Relaxed structures: Sr0.5Ca0.5HfO3/AgNbO3 on Sr0.5Ca0.5HfO3(001)

Each layer is strained to the substrate's lattice, and an alloy is one ordered cell. In a superlattice, the layers' middles were held while the interfaces relaxed.

Bulk AgNbO3, strained in its (001) plane, started from a⁻a⁻c⁻ tilts (AgNbO3), relaxed in r2SCAN:
{"group": "C2/c", "cell": {"a": 9.622, "b": 5.71, "c": 5.71, "beta": 126.4}, "sites": [["Ag", "4e", 0, 0.2554, 0.75], ["Nb", "4d", 0.25, 0.25, 0.5], ["O", "4e", 0, 0.1845, 0.25], ["O", "8f", 0.218, 0.4998, 0.7181]]}

A superlattice of the two layers (11 Ag, 6 Ca, 13 Hf, 11 Nb, 72 O and 7 Sr atoms), relaxed in r2SCAN:
120
Lattice="5.71 0 0 0 5.71 0 0 0 47.5942" pbc="T T T"
Nb 5.705 0.003 -0.002
Hf 2.87 2.865 -0.001
O 4.101 1.074 0.14
O 4.551 4.012 0.174
O 0.404 5.695 1.92
Ag 2.789 5.67 1.921
O 2.46 2.792 1.996
Ag 5.645 2.872 1.962
O 4.42 1.563 3.625
O 4.12 4.451 3.598
Nb 5.456 0.024 3.839
Nb 2.576 2.816 3.925
O 1.544 1.276 4.17
O 1.257 4.125 4.153
O 5.336 0.008 5.805
O 3.242 2.887 5.815
Ag 2.782 5.66 5.838
Ag 5.649 2.864 5.881
O 1.428 1.427 7.495
O 1.427 4.282 7.495
Nb 0 0 7.744
Nb 2.855 2.855 7.744
O 4.283 1.428 7.993
O 4.282 4.283 7.993
O 0.376 0 9.68
Ag 2.884 0 9.68
O 2.479 2.855 9.68
Ag 5.681 2.855 9.68
O 4.283 1.428 11.367
O 4.282 4.283 11.367
Nb 0 0 11.616
Nb 2.855 2.855 11.616
O 1.428 1.427 11.866
O 1.427 4.282 11.866
Ag 2.826 0 13.552
O 5.334 0 13.552
Ag 0.029 2.855 13.552
O 3.231 2.855 13.552
O 1.556 1.286 15.196
O 1.296 4.141 15.232
Nb 0.026 0.248 15.476
Nb 2.833 3.097 15.477
O 4.482 1.608 15.73
O 4.085 4.455 15.744
Ag 2.848 0.136 17.357
O 2.495 2.697 17.391
Ag 0.027 2.986 17.385
O 0.354 5.644 17.402
O 4.382 4.121 19.023
O 4.137 1.209 19.177
Nb 5.698 0.166 19.344
Nb 2.89 3.044 19.319
O 1.623 4.406 19.545
O 1.283 1.494 19.64
O 3.228 2.828 21.225
O 5.383 5.462 21.225
Sr 2.844 0.198 21.319
Ag 0.011 2.949 21.436
O 1.225 1.637 22.963
O 1.768 4.591 23.142
Hf 2.856 2.855 23.332
Hf 0.029 5.665 23.325
O 4.067 1.182 23.523
O 4.533 4.04 23.789
O 0.395 0.251 25.337
Ca 5.695 2.634 25.328
O 2.356 2.84 25.338
Sr 2.9 5.545 25.327
O 4.563 4.002 26.947
O 4.037 1.168 27.112
Hf 2.866 2.853 27.366
Hf 0.005 5.702 27.365
O 1.694 4.533 27.617
O 1.171 1.686 27.785
Sr 2.824 0.185 29.384
O 3.376 2.829 29.389
Ca 0.026 3.051 29.38
O 5.301 5.442 29.388
O 1.161 1.694 30.987
O 1.683 4.537 31.146
Hf 0 0 31.411
Hf 2.855 2.855 31.411
O 4.027 1.173 31.677
O 4.549 4.016 31.835
O 0.415 0.262 33.434
Ca 5.685 2.652 33.434
O 2.334 2.881 33.434
Sr 2.888 5.522 33.434
O 4.549 4.016 35.033
O 4.027 1.173 35.191
Hf 0 0 35.457
Hf 2.855 2.855 35.457
O 1.683 4.537 35.722
O 1.161 1.694 35.881
Sr 2.822 0.188 37.48
O 3.376 2.829 37.48
Ca 0.025 3.058 37.48
O 5.295 5.448 37.48
O 1.161 1.687 39.08
O 1.681 4.529 39.24
Hf 2.855 2.847 39.504
Hf 5.709 5.705 39.503
O 4.025 1.164 39.769
O 4.549 4.008 39.936
O 0.412 0.25 41.533
Ca 5.683 2.647 41.544
O 2.335 2.865 41.528
Sr 2.889 5.503 41.528
O 4.541 4.004 43.162
O 4.018 1.147 43.282
Hf 0.005 5.701 43.548
Hf 2.845 2.826 43.554
O 1.679 4.52 43.808
O 1.143 1.687 43.977
Sr 2.833 0.13 45.579
O 3.353 2.759 45.572
Ca 0.017 3.057 45.632
O 5.329 5.475 45.602
O 1.212 1.481 47.153
O 1.532 4.358 47.187
